Relaxed structures: R-3m Bi2GeTe4(0001) on P-3m1 SrMg2As2(0001)

1 cell of Bi2GeTe4(0001) on 1 of SrMg2As2(0001), with [11-20] along [11-20]; the film is strained by +1.6% and +1.6% in the plane and −1.1% along its normal. The learned potential PET-MAD placed the film on the substrate, for up to three pairs of terminations. DFT then relaxed up to 6 Å on each side of the interface, with the rest of the substrate held and the rest of the film rigid, and the same atoms of each slab alone.

The interface (6 As, 4 Bi, 2 Ge, 6 Mg, 3 Sr and 8 Te atoms), relaxed in r2SCAN+rVV10:
29
Lattice="4.402 0 0 -2.201 3.8122 0 0 0 61.44" pbc="T T F"
Mg 2.197 1.274 6.868
As -0.003 2.544 7.454
Sr 0.001 0.004 9.465
As 2.201 1.271 11.384
Mg 0 2.542 12.19
Mg 2.201 1.271 14.089
As 0 2.542 14.895
Sr 0 0 16.834
As 2.201 1.271 18.772
Mg 0 2.542 19.579
Mg 2.201 1.271 21.477
As 0 2.541 22.279
Sr 2.201 3.81 24.224
As 2.2 1.268 26.187
Mg 0 2.538 26.857
Te 0.003 2.532 29.812
Bi 2.191 3.81 31.523
Te 2.199 1.264 33.556
Ge -0.011 2.542 35.195
Te 2.189 3.811 36.836
Bi 2.189 1.271 38.902
Te -0.012 2.541 40.613
Te 2.188 3.809 43.714
Bi 2.189 1.269 45.428
Te -0.013 2.539 47.493
Ge 4.391 0 49.132
Te 2.191 1.27 50.761
Bi -0.006 2.542 52.842
Te 2.192 3.812 54.55

The strained slab of R-3m Bi2GeTe4(0001) alone (4 Bi, 2 Ge and 8 Te atoms), relaxed in r2SCAN+rVV10:
14
Lattice="4.402 0 0 -2.201 3.8122 0 0 0 38.4" pbc="T T F"
Te -0.005 2.536 6.817
Bi 2.194 3.809 8.522
Te 2.193 1.264 10.601
Ge -0.01 2.533 12.229
Te 2.19 3.802 13.87
Bi 2.191 1.262 15.935
Te -0.01 2.532 17.646
Te 2.19 3.801 20.747
Bi 2.19 1.261 22.461
Te -0.011 2.53 24.526
Ge 2.191 3.804 26.166
Te 2.192 1.262 27.795
Bi -0.004 2.533 29.875
Te 2.194 3.803 31.583
